Relaxed surfaces of ReNb11Mo6O48 (P1)

Miller indices refer to the conventional cell with roughly a = 11.5 Å, b = 8.0 Å, c = 10.2 Å, alpha = 89.5°, beta = 79.1°, gamma = 89.8°. A slab's termination, or an adsorbate's site, needn't be the most stable one. Unless it was free, the lattice is the bulk crystal's, which may come from another functional.

A (010) slab (12 Mo, 22 Nb, 96 O and 2 Re atoms), relaxed in r2SCAN with the first 57 atoms held:
132
Lattice="10.317 0 0 2.13 11.2661 0 0 0 30.8177" pbc="T T F"
Nb 0.789 3.831 13.145
Nb 1.5 7.56 13.138
Nb 10.32 0.037 13.162
O 8.563 0.48 13.409
O 1.031 1.797 13.407
O 3.007 3.346 13.4
O 9.323 4.16 13.428
O 5.601 4.911 13.411
O 1.645 5.573 13.391
O 3.632 7.156 13.428
O 10.005 7.935 13.402
O 6.316 8.587 13.413
O 2.345 9.362 13.41
O 4.482 10.913 13.401
O 4.795 1.193 13.511
O 7.08 2.732 13.478
O 7.834 6.389 13.522
O 8.481 10.186 13.532
Mo 6.659 0.932 13.743
Re 2.972 1.438 13.686
Nb 3.785 5.187 13.678
Nb 4.492 8.933 13.676
Mo 7.465 4.629 13.76
Mo 8.186 8.429 13.752
O 0.899 3.725 15.345
O 1.552 7.528 15.348
O 0.154 0.059 15.361
O 6.685 0.863 15.449
O 2.999 1.42 15.393
O 7.443 4.548 15.472
O 3.764 5.14 15.462
O 8.17 8.335 15.461
O 4.486 8.964 15.459
Nb 0.1 0.02 17.143
Nb 0.822 3.771 17.123
Nb 1.533 7.527 17.121
O 9.294 4.106 17.335
O 8.558 0.39 17.376
O 4.895 1.074 17.424
O 0.985 1.798 17.392
O 2.971 3.347 17.421
O 1.668 5.553 17.366
O 3.663 7.132 17.393
O 10.008 7.908 17.367
O 6.369 8.551 17.444
O 2.381 9.331 17.363
O 8.533 10.202 17.449
O 4.385 10.907 17.425
O 7.111 2.671 17.511
O 5.671 4.836 17.451
O 7.877 6.442 17.466
Nb 3.813 5.156 17.646
Nb 4.521 8.906 17.646
Mo 6.798 0.98 17.729
Mo 7.544 4.752 17.714
Mo 8.246 8.502 17.719
Nb 3.078 1.403 17.762
O 0.789 3.748 7.322
O 1.474 7.538 7.307
O 10.327 0.063 7.352
Nb 10.306 0.042 9.049
Nb 11.027 3.787 9.017
Nb 11.741 7.548 9.003
O 9.112 4.15 9.214
O 5.513 4.841 9.204
O 9.833 7.928 9.23
O 6.218 8.601 9.207
O 8.399 0.404 9.318
O 4.762 1.091 9.266
O 2.95 3.357 9.306
O 1.659 5.555 9.308
O 3.658 7.125 9.257
O 2.372 9.317 9.312
O 4.365 10.894 9.308
O 0.953 1.803 9.35
O 7.683 6.41 9.426
O 8.376 10.17 9.426
O 6.949 2.632 9.465
Mo 7.381 4.649 9.739
Nb 3.705 5.17 9.709
Mo 8.091 8.4 9.741
Nb 4.414 8.924 9.712
Mo 6.646 0.879 9.782
Nb 2.976 1.418 9.792
O 0.102 0.049 11.385
O 0.815 3.761 11.367
O 7.398 4.584 11.427
O 3.767 5.179 11.444
O 1.518 7.546 11.363
O 8.097 8.332 11.432
O 4.473 8.909 11.449
O 6.59 0.801 11.48
O 3.054 1.414 11.554
O 0.08 0.071 19.329
O 0.802 3.769 19.309
O 1.546 7.556 19.321
O 6.788 0.818 19.433
O 7.622 4.607 19.41
O 3.727 5.169 19.413
O 8.31 8.366 19.417
O 4.444 8.945 19.414
O 3.038 1.428 19.536
Nb 0.16 0.026 21.076
Nb 0.906 3.806 21.055
Nb 1.641 7.544 21.067
O 3.027 3.309 21.43
O 5.744 4.9 21.434
O 6.464 8.559 21.443
O 4.484 10.971 21.407
O 4.873 1.167 21.478
O 1.069 1.809 21.539
O 7.225 2.686 21.499
O 1.702 5.559 21.476
O 2.416 9.383 21.494
O 8.659 10.176 21.534
O 8.777 0.45 21.618
O 9.519 4.081 21.617
O 8.031 6.383 21.585
O 3.664 7.167 21.55
O 10.243 7.91 21.618
Re 3.107 1.426 21.739
Mo 6.833 0.903 21.814
Nb 3.912 5.177 21.77
Nb 4.637 8.917 21.765
Mo 7.584 4.635 21.863
Mo 8.322 8.413 21.868
O 3.114 1.401 23.41
O 6.705 0.873 23.465
O 7.519 4.555 23.52
O 3.849 5.041 23.463
O 8.265 8.396 23.526
O 4.614 9.073 23.457
